Relaxed structures from a DFT study of the aqueous cleavage of the Si-O bond of Si(OH)3-OGe(OH)3 (a cluster model of SiGe's oxide) by H3PO4; 3 further explicit waters

They can include metastable forms and fragments. Learned potentials proposed many of the starting structures.

The reactants' complex (1 Ge, 15 H, 14 O, 1 P and 1 Si atoms, singlet), relaxed in B3LYP-D4 in a continuum of water:
32
pbc="F F F"
O 4.146 0.644 -0.502
Ge 2.39 0.703 -0.345
O 1.641 -0.121 -1.715
O 1.766 2.375 -0.164
O 2.064 -0.071 1.189
Si 0.914 -0.662 2.184
O -0.063 -1.707 1.392
O 1.776 -1.474 3.31
O 0.069 0.53 2.903
O -1.458 -2.114 -2.08
P -1.939 -0.726 -1.499
O -3.325 -0.48 -2.251
O -1.018 0.386 -1.966
O -2.151 -0.814 -0.006
O -2.032 1.423 1.433
O -0.824 2.479 -0.579
O 0.853 -2.755 -1.044
H 4.455 0.915 -1.383
H 0.675 0.096 -1.825
H 2.206 3.013 -0.752
H -0.869 -1.37 0.907
H 1.293 -1.909 4.028
H -0.722 0.907 2.443
H -0.568 -2.431 -1.701
H -4.048 -1.065 -1.967
H -0.935 1.646 -1.2
H -2.861 1.768 1.799
H -2.249 0.587 0.933
H -1.308 2.209 0.276
H 0.163 2.521 -0.372
H 1.327 -1.948 -1.339
H 0.633 -2.552 -0.107

The products' complex (1 Ge, 15 H, 14 O, 1 P and 1 Si atoms, singlet), relaxed in B3LYP-D4 in a continuum of water:
32
pbc="F F F"
O 2.527 0.347 -0.454
Ge 1.876 1.948 -0.952
O 0.791 1.849 -2.334
O 3.174 3.003 -1.531
O 0.996 2.55 0.456
Si -1.904 0.657 0.117
O -1.369 0.413 -1.404
O -3.456 0.227 0.348
O -1.676 2.213 0.5
O 0.831 -0.982 2.677
P 0.03 -1.373 1.493
O -0.712 -2.724 1.698
O 0.876 -1.565 0.179
O -1.073 -0.304 1.168
O -0.831 -2.128 -1.998
O 1.73 1.592 2.797
O -2.451 -3.269 -0.096
H 3.209 0.011 -1.061
H -0.025 1.344 -2.098
H 3.856 3.162 -0.858
H -1.228 -0.517 -1.732
H -4.155 0.652 -0.172
H -0.724 2.498 0.491
H 1.442 0.645 2.792
H -1.435 -2.959 1
H 1.521 -0.82 -0.057
H -0.023 -2.149 -1.447
H -0.579 -2.441 -2.88
H 1.326 2.189 1.338
H 2.693 1.563 2.909
H -1.998 -2.923 -0.902
H -3.237 -2.711 0.014

An intermediate (1 Ge, 15 H, 14 O, 1 P and 1 Si atoms, singlet), relaxed in B3LYP-D4 in a continuum of water:
32
pbc="F F F"
O 2.423 -1.428 -0.071
Ge 2.22 0.339 0.162
O 3.789 1.131 0.397
O 1.356 0.699 1.672
O 1.498 0.973 -1.307
Si -0.074 0.918 -1.901
O -1.159 1.943 -1.09
O -0.661 -0.243 -2.97
O 0.255 2.001 -3.196
O -0.462 -0.296 -0.552
P -1.012 -1.715 -0.389
O -2.043 -2 -1.554
O 0.181 -2.722 -0.654
O -1.655 -1.96 0.939
O -0.937 1.958 1.466
O 0.317 -1.429 2.863
O -2.599 0.212 2.262
H 2.977 -1.839 0.614
H 4.329 1.144 -0.411
H 1.011 -0.134 2.121
H -1.262 2.808 -1.514
H -0.64 0.03 -3.899
H 0.857 2.724 -2.974
H -1.066 2.005 0.449
H -1.739 -1.495 -2.356
H 1.074 -2.333 -0.418
H -0.025 1.533 1.594
H -3.505 0.418 1.981
H -0.399 -1.722 2.253
H 0.93 -2.179 2.912
H -1.635 1.268 1.81
H -2.344 -0.608 1.765
